Relaxed structures: Im-3m Na(100) on Fm-3m KF(100)

4 cells of Na(100) on 5 of KF(100), with [010] along [01-3]; the film is strained by −0.3% and −0.3% in the plane and +0.9% along its normal. The learned potential PET-MAD placed the film on the substrate, for up to three pairs of terminations. DFT then relaxed up to 6 Å on each side of the interface, with the rest of the substrate held and the rest of the film rigid, and the same atoms of each slab alone.

The interface (F35K35Na24), relaxed in r2SCAN+rVV10:
94
Lattice="3.7311 7.4622 0 -7.4622 3.7311 0 0 0 43.2" pbc="T T F"
K 0 0 7.123
F -1.866 1.864 7.145
K -3.731 3.731 7.123
K 0 3.731 7.123
F -5.597 5.595 7.145
F -1.866 5.595 7.145
F 1.865 5.595 7.145
K -3.731 7.462 7.123
K 0 7.462 7.123
F -1.866 9.326 7.145
F 0.004 0.005 9.757
K -1.857 1.873 9.769
F -3.728 3.736 9.757
F 0.004 3.737 9.757
K -5.588 5.604 9.769
K -1.857 5.604 9.769
K 1.875 5.604 9.769
F -3.728 7.468 9.757
F 0.004 7.468 9.757
K -1.857 9.335 9.769
K 0 0 12.413
F -1.866 1.866 12.413
K -3.731 3.731 12.413
K 0 3.731 12.413
F -5.597 5.597 12.413
F -1.866 5.597 12.413
F 1.866 5.597 12.413
K -3.731 7.462 12.413
K 0 7.462 12.413
F -1.866 9.328 12.413
F 0 0 15.051
K -1.866 1.866 15.051
F -3.731 3.731 15.051
F 0 3.731 15.051
K -5.597 5.597 15.051
K -1.866 5.597 15.051
K 1.866 5.597 15.051
F -3.731 7.462 15.051
F 0 7.462 15.051
K -1.866 9.328 15.051
K 0 0 17.689
F -1.866 1.866 17.689
K -3.731 3.731 17.689
K 0 3.731 17.689
F -5.597 5.597 17.689
F -1.866 5.597 17.689
F 1.866 5.597 17.689
K -3.731 7.462 17.689
K 0 7.462 17.689
F -1.866 9.328 17.689
K -1.868 5.596 20.238
K -1.856 1.877 20.348
F -3.748 3.704 20.332
F 0.024 3.717 20.335
K -5.589 5.584 20.347
K 1.85 5.61 20.349
F -3.762 7.476 20.333
F 0.01 7.49 20.334
F 3.727 7.463 20.349
K -1.882 9.316 20.348
F -1.872 5.601 22.711
K -0.009 0.007 22.968
K -3.675 3.736 22.953
K -0.006 3.799 22.96
K -3.74 7.402 22.956
K -0.072 7.468 22.958
F -1.829 1.9 23.083
F -5.576 5.554 23.082
F 1.83 5.647 23.082
F -1.921 9.305 23.081
Na -1.645 2.156 25.446
Na -5.326 5.357 25.445
Na 1.578 5.84 25.441
Na -2.119 9.058 25.44
Na -1.896 5.603 27.203
Na 3.693 7.463 27.863
Na 1.774 3.725 27.962
Na -0.029 9.312 27.969
Na -1.014 2.886 29.992
Na -4.615 4.685 29.965
Na 0.793 6.501 29.984
Na -2.834 8.293 29.956
Na 1.812 3.727 32.249
Na -1.919 5.593 32.249
Na 3.677 7.458 32.249
Na -0.054 9.324 32.249
Na -0.995 2.784 34.345
Na -4.726 4.649 34.345
Na 0.871 6.515 34.345
Na -2.86 8.38 34.345
Na 1.806 3.72 36.471
Na -1.926 5.586 36.471
Na 3.671 7.451 36.471
Na -0.06 9.317 36.471

The strained slab of Im-3m Na(100) alone (Na24), relaxed in r2SCAN+rVV10:
24
Lattice="3.7311 7.4622 0 -7.4622 3.7311 0 0 0 24" pbc="T T F"
Na -0.988 2.792 6.55
Na 0.877 6.531 6.547
Na -4.718 4.66 6.553
Na -2.853 8.395 6.554
Na 1.806 3.73 8.692
Na -1.921 5.593 8.693
Na 3.671 7.459 8.697
Na -0.057 9.324 8.697
Na -0.994 2.795 10.872
Na -4.726 4.662 10.868
Na 0.87 6.525 10.872
Na -2.862 8.39 10.87
Na 1.801 3.728 13.068
Na -1.93 5.594 13.068
Na 3.667 7.459 13.068
Na -0.064 9.325 13.068
Na -1.005 2.785 15.164
Na -4.736 4.651 15.164
Na 0.86 6.516 15.164
Na -2.871 8.382 15.164
Na 1.795 3.721 17.29
Na -1.936 5.587 17.29
Na 3.661 7.452 17.29
Na -0.07 9.318 17.29
